Relaxed structures: In2Se5

A uniaxial stress strained In2Se5 along [100]. Positive strain is tensile. The atoms and the rest of the lattice relaxed, so that the only stress is the imposed one.

In2Se5 (Cc), relaxed in rev-vdW-DF2 (VASP):
{"group": "Cc", "cell": {"a": 4.088, "b": 15.488, "c": 12.226, "beta": 92.35}, "sites": [["In", "4a", 0.0018, 0.0031, 0.9845], ["In", "4a", 0.0319, 0.3837, 0.1786], ["Se", "4a", 0.0309, 0.0096, 0.7122], ["Se", "4a", 0.0616, 0.307, 0.5937], ["Se", "4a", 0.4169, 0.335, 0.4409], ["Se", "4a", 0.4552, 0.273, 0.7423], ["Se", "4a", 0.4948, 0.1039, 0.4563]]}

In2Se5 (Cc), -1% uniaxial strain along [100], relaxed in r2SCAN+D3(BJ) (VASP):
{"group": "Cc", "cell": {"a": 4.055, "b": 15.582, "c": 12.287, "beta": 93.9}, "sites": [["In", "4a", 0.0054, 0.0029, 0.5098], ["In", "4a", 0.4625, 0.1211, 0.3194], ["Se", "4a", 0.0149, 0.3934, 0.0399], ["Se", "4a", 0.0387, 0.2232, 0.7638], ["Se", "4a", 0.0993, 0.1545, 0.0607], ["Se", "4a", 0.4263, 0.1884, 0.9107], ["Se", "4a", 0.4598, 0.484, 0.7871]]}

In2Se5 (Cc), -1% uniaxial strain along [100], relaxed in rev-vdW-DF2 (VASP):
{"group": "Cc", "cell": {"a": 4.047, "b": 15.527, "c": 12.259, "beta": 92.36}, "sites": [["In", "4a", 0.0022, 0.003, 0.9854], ["In", "4a", 0.0322, 0.3833, 0.1787], ["Se", "4a", 0.0315, 0.0092, 0.7124], ["Se", "4a", 0.058, 0.3071, 0.5932], ["Se", "4a", 0.4178, 0.3358, 0.4406], ["Se", "4a", 0.4565, 0.2732, 0.7416], ["Se", "4a", 0.495, 0.1047, 0.4567]]}

In2Se5 (Cc), -2% uniaxial strain along [100], relaxed in r2SCAN+D3(BJ) (VASP):
{"group": "Cc", "cell": {"a": 4.015, "b": 15.623, "c": 12.316, "beta": 93.95}, "sites": [["In", "4a", 0.0052, 0.0029, 0.5092], ["In", "4a", 0.4617, 0.1215, 0.3195], ["Se", "4a", 0.0149, 0.3926, 0.0396], ["Se", "4a", 0.0376, 0.2231, 0.7643], ["Se", "4a", 0.0994, 0.1538, 0.0609], ["Se", "4a", 0.4295, 0.1883, 0.9111], ["Se", "4a", 0.4587, 0.4844, 0.787]]}

In2Se5 (Cc), -2% uniaxial strain along [100], relaxed in rev-vdW-DF2 (VASP):
{"group": "Cc", "cell": {"a": 4.006, "b": 15.57, "c": 12.291, "beta": 92.38}, "sites": [["In", "4a", 0.0024, 0.0029, 0.9863], ["In", "4a", 0.0326, 0.3828, 0.1787], ["Se", "4a", 0.0322, 0.0089, 0.7125], ["Se", "4a", 0.0543, 0.3073, 0.5926], ["Se", "4a", 0.4185, 0.3367, 0.4403], ["Se", "4a", 0.4578, 0.2735, 0.7409], ["Se", "4a", 0.4952, 0.1055, 0.4572]]}

In2Se5 (Cc), -3% uniaxial strain along [100], relaxed in r2SCAN+D3(BJ) (VASP):
{"group": "Cc", "cell": {"a": 3.974, "b": 15.664, "c": 12.345, "beta": 93.98}, "sites": [["In", "4a", 0.005, 0.0028, 0.5085], ["In", "4a", 0.461, 0.1218, 0.3196], ["Se", "4a", 0.0149, 0.392, 0.0394], ["Se", "4a", 0.0364, 0.2231, 0.7647], ["Se", "4a", 0.0992, 0.1533, 0.061], ["Se", "4a", 0.4328, 0.1882, 0.9114], ["Se", "4a", 0.4576, 0.4848, 0.7869]]}

In2Se5 (Cc), -3% uniaxial strain along [100], relaxed in rev-vdW-DF2 (VASP):
{"group": "Cc", "cell": {"a": 3.965, "b": 15.622, "c": 12.323, "beta": 92.58}, "sites": [["In", "4a", 0.466, 0.1186, 0.321], ["In", "4a", 0.4981, 0.4983, 0.5126], ["Se", "4a", 0.0057, 0.3928, 0.0422], ["Se", "4a", 0.0397, 0.2254, 0.7601], ["Se", "4a", 0.0821, 0.1613, 0.0602], ["Se", "4a", 0.4496, 0.1916, 0.9082], ["Se", "4a", 0.4657, 0.4905, 0.7873]]}

In2Se5 (Cc), -3% uniaxial strain along [100], other dimensions held, relaxed in r2SCAN+D3(BJ) (VASP):
{"group": "Cc", "cell": {"a": 3.973, "b": 15.542, "c": 12.256, "beta": 93.79}, "sites": [["In", "4a", 0.0025, 0.0027, 0.5104], ["In", "4a", 0.4599, 0.1214, 0.3185], ["Se", "4a", 0.0119, 0.3912, 0.0398], ["Se", "4a", 0.0398, 0.2226, 0.7633], ["Se", "4a", 0.0996, 0.1546, 0.0618], ["Se", "4a", 0.436, 0.1883, 0.9109], ["Se", "4a", 0.4573, 0.486, 0.7867]]}

In2Se5 (Cc), -3% uniaxial strain along [100], other dimensions held, relaxed in rev-vdW-DF2 (VASP):
{"group": "Cc", "cell": {"a": 3.965, "b": 15.488, "c": 12.225, "beta": 92.28}, "sites": [["In", "4a", 0.0043, 0.0026, 0.9851], ["In", "4a", 0.0345, 0.3821, 0.1794], ["Se", "4a", 0.0339, 0.008, 0.7128], ["Se", "4a", 0.0475, 0.3078, 0.5929], ["Se", "4a", 0.4189, 0.3363, 0.4394], ["Se", "4a", 0.4568, 0.2746, 0.742], ["Se", "4a", 0.4971, 0.1073, 0.4568]]}
